Relaxed structures: Ag(111) on MoN(0001) (δ-MoN structure)

The metal film is strained to fit the substrate, and the learned potential PET-MAD placed it. DFT then relaxed the substrate's upper half and the film's two nearest planes, with the rest of the film rigid.

The substrate's slab alone (48 Mo and 48 N atoms), relaxed in r2SCAN+rVV10:
96
Lattice="-8.5851 4.9566 0 0 -9.9133 0 0 0 31.0046" pbc="T T F"
N -1.439 -9.08 5.5
N -2.871 -6.617 5.509
N -7.153 -4.122 5.507
N -4.301 -4.123 5.5
N -1.429 -4.122 5.507
N -5.732 -1.66 5.509
N -0.009 -1.66 5.509
N -7.163 0.833 5.5
N -4.291 0.835 5.507
Mo -1.475 -7.459 6.607
Mo -5.726 -4.912 6.609
Mo -0.003 -4.912 6.609
Mo -7.111 -2.505 6.612
Mo -4.337 -2.502 6.607
Mo -1.388 -2.505 6.612
Mo -2.865 0.045 6.609
Mo -7.198 2.454 6.607
Mo -4.25 2.451 6.612
Mo -2.863 -4.957 6.669
Mo -5.725 0 6.669
Mo -0.001 0 6.669
N -8.582 -1.658 7.914
N -2.858 -1.658 7.914
N -5.72 3.298 7.914
N -1.452 -9.073 8.061
N -2.861 -6.61 8.106
N -7.145 -4.136 8.093
N -4.314 -4.116 8.061
N -1.422 -4.136 8.093
N -5.722 -1.653 8.106
N -7.176 0.84 8.061
N -4.283 0.821 8.093
N -8.584 3.303 8.106
Mo -7.264 -2.44 9.449
Mo -1.541 -2.44 9.449
Mo -4.403 2.517 9.449
Mo -0.07 -9.855 9.484
Mo -1.311 -7.408 9.453
Mo -5.675 -5.083 9.457
Mo -2.931 -4.899 9.484
Mo -4.173 -2.451 9.453
Mo -8.537 -0.127 9.457
Mo -2.813 -0.127 9.457
Mo -5.793 0.058 9.484
Mo -7.034 2.506 9.453
N -5.723 -3.304 10.747
N 0 -3.304 10.747
N -2.862 1.652 10.747
N 0 -8.262 10.925
N -4.292 -5.782 10.925
N -1.432 -5.782 10.925
N -2.862 -3.305 10.925
N -7.154 -0.826 10.925
N -4.293 -0.826 10.925
N -1.43 -0.826 10.925
N -5.723 1.651 10.925
N -7.155 4.131 10.925
Mo -1.497 -7.503 12.273
Mo -8.558 -4.97 12.286
Mo -2.834 -4.97 12.286
Mo -5.742 -4.822 12.288
Mo -0.018 -4.822 12.288
Mo -7.106 -2.539 12.268
Mo -4.358 -2.546 12.273
Mo -1.383 -2.539 12.268
Mo -5.696 -0.013 12.286
Mo -2.88 0.134 12.288
Mo -7.22 2.41 12.273
Mo -4.244 2.418 12.268
N -1.416 -9.075 13.704
N -5.732 -6.589 13.672
N -0.009 -6.589 13.672
N -4.278 -4.118 13.704
N -2.87 -1.632 13.672
N -7.14 0.839 13.704
N -7.16 -4.117 13.761
N -1.436 -4.117 13.761
N -4.298 0.839 13.761
Mo -4.27 -7.38 14.991
Mo -7.132 -2.423 14.991
Mo -1.408 -2.423 14.991
Mo -0.019 -9.861 15.108
Mo -1.427 -7.441 15.075
Mo -5.686 -4.937 15.077
Mo -2.881 -4.904 15.108
Mo -4.289 -2.484 15.075
Mo -8.548 0.019 15.077
Mo -2.824 0.019 15.077
Mo -5.743 0.053 15.108
Mo -7.151 2.472 15.075
N -2.868 -6.594 16.066
N -5.73 -1.638 16.066
N -0.007 -1.638 16.066
N -1.425 -9.054 16.213
N -4.287 -4.097 16.213
N -7.148 0.859 16.213

The strained film alone (52 Ag atoms), relaxed in r2SCAN+rVV10:
52
Lattice="-8.5851 4.9566 0 0 -9.9133 0 0 0 31.0046" pbc="T T F"
Ag -2.084 -8.42 18.218
Ag -0.102 -6.514 18.218
Ag -2.744 -5.751 18.218
Ag -5.385 -4.988 18.218
Ag -8.027 -4.226 18.218
Ag -0.763 -3.845 18.218
Ag -3.404 -3.082 18.218
Ag -6.046 -2.319 18.218
Ag -1.423 -1.176 18.218
Ag -4.065 -0.413 18.218
Ag -6.706 0.349 18.218
Ag -4.725 2.256 18.218
Ag -7.367 3.018 18.218
Ag -0.542 -8.039 20.676
Ag -3.184 -7.276 20.676
Ag -5.826 -6.514 20.676
Ag -1.203 -5.37 20.676
Ag -3.844 -4.607 20.676
Ag -6.486 -3.845 20.676
Ag -1.863 -2.701 20.676
Ag -4.505 -1.939 20.676
Ag -7.146 -1.176 20.676
Ag -2.524 -0.032 20.676
Ag -5.165 0.73 20.676
Ag -7.807 1.493 20.676
Ag -8.467 4.162 20.676
Ag -1.641 -6.894 23.117
Ag -4.283 -6.132 23.117
Ag -6.925 -5.369 23.117
Ag -2.302 -4.225 23.117
Ag -4.943 -3.463 23.117
Ag -7.585 -2.7 23.117
Ag -0.321 -2.319 23.117
Ag -2.962 -1.556 23.117
Ag -5.604 -0.794 23.117
Ag -8.245 -0.031 23.117
Ag -0.981 0.35 23.117
Ag -3.623 1.113 23.117
Ag -6.264 1.875 23.117
Ag -2.082 -8.419 25.47
Ag -0.1 -6.513 25.47
Ag -2.742 -5.75 25.47
Ag -5.384 -4.988 25.47
Ag -8.025 -4.225 25.47
Ag -0.761 -3.844 25.47
Ag -3.402 -3.081 25.47
Ag -6.044 -2.319 25.47
Ag -1.421 -1.175 25.47
Ag -4.063 -0.412 25.47
Ag -6.704 0.35 25.47
Ag -4.723 2.257 25.47
Ag -7.365 3.019 25.47
